Relaxed structures: P63/mmc Zr(10-10) on Fm-3m TaC(100)

3 cells of Zr(10-10) on 5 of TaC(100), with [1-210] along [011]; the film is strained by +2.1% and −2.7% in the plane and +0.5% along its normal. The learned potential PET-MAD placed the film on the substrate, for up to three pairs of terminations. DFT then relaxed up to 6 Å on each side of the interface, with the rest of the substrate held and the rest of the film rigid, and the same atoms of each slab alone.

The interface (C30Ta30Zr30), relaxed in r2SCAN+rVV10:
90
Lattice="3.1504 0 0 0 15.7519 0 0 0 38.4" pbc="T T F"
C 0.004 0.003 6.519
C 0.004 3.153 6.519
C 0.004 6.303 6.519
C 0.004 9.454 6.519
C 0.004 12.604 6.519
Ta 1.579 1.579 6.741
Ta 1.579 4.73 6.741
Ta 1.579 7.88 6.741
Ta 1.579 11.03 6.741
Ta 1.579 14.181 6.741
C 1.576 1.576 8.799
C 1.576 4.726 8.799
C 1.576 7.876 8.799
C 1.576 11.027 8.799
C 1.576 14.177 8.799
Ta 0 0 8.878
Ta 0 3.15 8.878
Ta 0 6.301 8.878
Ta 0 9.451 8.878
Ta 0 12.601 8.878
C 0 0 11.05
Ta 1.575 1.575 11.05
C 0 3.15 11.05
Ta 1.575 4.726 11.05
C 0 6.301 11.05
Ta 1.575 7.876 11.05
C 0 9.451 11.05
Ta 1.575 11.026 11.05
C 0 12.602 11.05
Ta 1.575 14.177 11.05
Ta 0 0.015 13.298
C 1.575 1.585 13.27
Ta 0 3.151 13.281
C 1.575 4.715 13.269
Ta 0 6.285 13.298
C 1.575 7.876 13.264
Ta 0 9.463 13.292
C 1.575 11.027 13.253
Ta 0 12.59 13.295
C 1.575 14.177 13.269
Ta 1.575 7.881 15.445
Ta 1.575 14.178 15.449
C 0 -0.001 15.466
Ta 1.575 1.539 15.539
Ta 1.575 4.764 15.536
C 0 6.302 15.463
C 0 9.469 15.485
Ta 1.575 11.022 15.487
C 0 12.584 15.493
C 0 3.152 15.576
Ta 0 6.438 17.596
Ta 0 9.439 17.632
Ta 3.15 12.605 17.636
Ta 0 15.616 17.6
C 1.575 1.519 17.717
C 1.575 4.795 17.713
C 1.575 11.025 17.718
Ta 0 3.159 17.788
C 1.575 7.805 18.699
C 1.575 14.297 18.704
Zr 1.575 0.959 19.879
Zr 1.575 5.351 19.873
Zr 1.575 10.995 19.941
Zr 0 8.154 20.43
Zr 0 13.908 20.418
Zr 3.15 3.166 21.232
Zr 3.15 0.525 22.732
Zr 3.15 5.855 22.729
Zr 3.15 11.088 22.655
Zr 1.575 8.453 23.481
Zr 1.574 13.688 23.479
Zr 1.574 3.207 23.824
Zr 1.575 0.585 25.447
Zr 1.575 5.835 25.447
Zr 1.575 11.086 25.447
Zr 3.15 3.21 26.433
Zr 3.15 8.461 26.433
Zr 3.15 13.712 26.433
Zr 3.147 0.588 28.247
Zr 3.147 5.839 28.247
Zr 3.147 11.089 28.247
Zr 1.567 3.215 29.221
Zr 1.567 8.466 29.221
Zr 1.567 13.716 29.221
Zr 1.562 0.585 30.961
Zr 1.562 5.835 30.961
Zr 1.562 11.086 30.961
Zr 3.135 3.212 31.91
Zr 3.135 8.463 31.91
Zr 3.135 13.714 31.91

The strained slab of P63/mmc Zr(10-10) alone (Zr30), relaxed in r2SCAN+rVV10:
30
Lattice="3.1504 0 0 0 15.7519 0 0 0 25.6" pbc="T T F"
Zr 1.588 0.707 6.808
Zr 1.588 5.958 6.811
Zr 1.588 11.208 6.811
Zr 0.012 3.33 7.739
Zr 0.012 8.581 7.739
Zr 0.012 13.833 7.74
Zr 0.01 0.704 9.478
Zr 0.01 5.955 9.484
Zr 0.01 11.205 9.483
Zr 1.586 3.327 10.511
Zr 1.586 8.578 10.511
Zr 1.586 13.829 10.511
Zr 1.589 0.7 12.316
Zr 1.589 5.951 12.316
Zr 1.589 11.201 12.316
Zr 0.013 3.326 13.303
Zr 0.013 8.576 13.303
Zr 0.013 13.827 13.303
Zr 0.01 0.703 15.116
Zr 0.01 5.954 15.116
Zr 0.01 11.205 15.116
Zr 1.581 3.33 16.09
Zr 1.581 8.581 16.09
Zr 1.581 13.832 16.09
Zr 1.576 0.7 17.83
Zr 1.576 5.951 17.83
Zr 1.576 11.201 17.83
Zr 3.149 3.328 18.779
Zr 3.149 8.578 18.779
Zr 3.149 13.829 18.779
